Relaxed crystal structures

AgZn2AlTeS3 (Pmn21), relaxed in r2SCAN:
{"group": "Pmn2_1", "cell": {"a": 8.04, "b": 6.979, "c": 6.446}, "sites": [["Ag", "2a", 0, 0.8543, 0.985], ["Al", "2a", 0, 0.2094, 0.5292], ["Zn", "4b", 0.2364, 0.3474, 0.0313], ["Te", "2a", 0, 0.8503, 0.4146], ["S", "2a", 0, 0.2124, 0.8813], ["S", "4b", 0.2325, 0.3428, 0.3963]]}

AgZn6AlTe2S6 (Fmm2), relaxed in r2SCAN:
{"group": "Fmm2", "cell": {"a": 7.995, "b": 15.913, "c": 11.169}, "sites": [["Ag", "4a", 0, 0, 0.002], ["Al", "4a", 0, 0, 0.5187], ["Zn", "8c", 0, 0.2388, 0.0059], ["Zn", "16e", 0.2766, 0.1279, 0.2421], ["Te", "8c", 0, 0.1263, 0.371], ["S", "8d", 0.2681, 0, 0.1311], ["S", "8b", 0.25, 0.25, 0.1213], ["S", "8c", 0, 0.1294, 0.8706]]}

AgZn3AlTeS4 (P1), relaxed in r2SCAN:
{"group": "P1", "cell": {"a": 6.846, "b": 6.843, "c": 5.636, "alpha": 65.91, "beta": 65.4, "gamma": 80.88}, "sites": [["Ag", "1a", 0, 0, 0], ["Al", "1a", 0.1775, 0.6035, 0.5798], ["Zn", "1a", 0.8185, 0.3987, 0.3556], ["Zn", "1a", 0.5984, 0.8222, 0.814], ["Zn", "1a", 0.3977, 0.1788, 0.2508], ["Te", "1a", 0.4949, 0.4967, 0.7507], ["S", "1a", 0.3062, 0.8955, 0.1775], ["S", "1a", 0.6889, 0.0982, 0.3772], ["S", "1a", 0.9045, 0.6899, 0.9205], ["S", "1a", 0.0956, 0.321, 0.525]]}

AgZn6AlTe2S6 (Cm), relaxed in r2SCAN:
{"group": "Cm", "cell": {"a": 12.987, "b": 7.951, "c": 6.873, "beta": 90.55}, "sites": [["Ag", "2a", 0, 0, 0], ["Al", "2a", 0.5011, 0, 0.9407], ["Zn", "2a", 0.2427, 0, 0.2944], ["Zn", "2a", 0.759, 0, 0.35], ["Zn", "4b", 0.5133, 0.2667, 0.4899], ["Zn", "4b", 0.7622, 0.2792, 0.7934], ["Te", "2a", 0.7028, 0, -0.0285], ["Te", "2a", 0.4446, 0, 0.3025], ["S", "2a", 0.1958, 0, -0.0318], ["S", "2a", 0.9392, 0, 0.3484], ["S", "4b", 0.4435, 0.2369, 0.8012], ["S", "4b", 0.1937, 0.2413, 0.4763]]}

ZnGaPS (Pmn21), relaxed in r2SCAN:
{"group": "Pmn2_1", "cell": {"a": 3.835, "b": 7.679, "c": 5.428}, "sites": [["Ga", "2a", 0, 0.1184, 0], ["Zn", "2a", 0, 0.6308, 0.0072], ["P", "2a", 0, 0.872, 0.7459], ["S", "2a", 0, 0.3759, 0.7632]]}

ZnAlPS (Pna21), relaxed in r2SCAN:
{"group": "Pna2_1", "cell": {"a": 6.614, "b": 7.67, "c": 6.314}, "sites": [["Al", "4a", 0.0811, 0.1227, 0], ["Zn", "4a", 0.0886, 0.635, -0.0084], ["P", "4a", 0.0824, 0.1211, 0.3684], ["S", "4a", 0.0863, 0.6303, 0.3778]]}

ZnAlPS (Cc), relaxed in r2SCAN:
{"group": "Cc", "cell": {"a": 7.674, "b": 7.675, "c": 6.666, "beta": 125.45}, "sites": [["Al", "4a", 0, 0.1227, 0], ["Zn", "4a", 0.5109, 0.1331, -0.0007], ["P", "4a", 0.8811, 0.1217, 0.25], ["S", "4a", 0.3725, 0.1306, 0.2495]]}

ZnAlAsS (Cc), relaxed in r2SCAN:
{"group": "Cc", "cell": {"a": 7.818, "b": 7.818, "c": 6.81, "beta": 125.58}, "sites": [["Al", "4a", 0.007, 0.1281, 0], ["Zn", "4a", 0.5055, 0.1264, -0.0012], ["As", "4a", 0.8826, 0.1221, 0.2498], ["S", "4a", 0.3744, 0.1312, 0.2493]]}

CuZn6AlTe2S6 (Cm), relaxed in r2SCAN:
{"group": "Cm", "cell": {"a": 12.877, "b": 7.82, "c": 6.77, "beta": 90.47}, "sites": [["Al", "2a", 0.005, 0, 0.012], ["Cu", "2a", 0.4971, 0, 0.9787], ["Zn", "2a", 0.2446, 0, 0.3501], ["Zn", "2a", 0.7646, 0, 0.3746], ["Zn", "4b", 0.5168, 0.2581, 0.5251], ["Zn", "4b", 0.7655, 0.2603, 0.8434], ["Te", "2a", 0.6931, 0, 0.0208], ["Te", "2a", 0.4427, 0, 0.3391], ["S", "2a", 0.1861, 0, 0.0122], ["S", "2a", 0.9538, 0, 0.3409], ["S", "4b", 0.4491, 0.2605, 0.8465], ["S", "4b", 0.1985, 0.2469, 0.5228]]}

AgZn6AlTe2S6 (Pmn21), relaxed in r2SCAN:
{"group": "Pmn2_1", "cell": {"a": 7.933, "b": 13.789, "c": 6.461}, "sites": [["Ag", "2a", 0, 0.9255, 0.985], ["Al", "2a", 0, 0.1047, 0.5224], ["Zn", "4b", 0.2315, 0.177, 0.025], ["Zn", "2a", 0, 0.4228, -0.0158], ["Zn", "2a", 0, 0.5994, 0.528], ["Zn", "4b", 0.2372, 0.6698, 0.0283], ["Te", "2a", 0, 0.9215, 0.4099], ["Te", "2a", 0, 0.4229, 0.3896], ["S", "2a", 0, 0.1027, 0.8731], ["S", "4b", 0.2348, 0.1735, 0.3893], ["S", "2a", 0, 0.5909, 0.8915], ["S", "4b", 0.2507, 0.6654, 0.3915]]}

AgZn6AlTe2S6 (Cm), relaxed in r2SCAN:
{"group": "Cm", "cell": {"a": 7.952, "b": 7.989, "c": 11.081, "beta": 90.89}, "sites": [["Ag", "2a", 0.98, 0, 0.99], ["Al", "2a", 0.5347, 0, 1.0003], ["Zn", "4b", 0.2612, 0.2649, 0.266], ["Zn", "2a", 0.0352, 0, 0.4967], ["Zn", "2a", 0.499, 0, 0.4996], ["Zn", "4b", 0.7711, 0.2695, 0.7616], ["Te", "2a", 0.2665, 0, 0.1304], ["Te", "2a", 0.7733, 0, 0.6309], ["S", "2a", 0.7477, 0, 0.1389], ["S", "4b", 0.0142, 0.2487, 0.3826], ["S", "2a", 0.2661, 0, 0.6299], ["S", "4b", 0.0235, 0.2715, 0.8773]]}
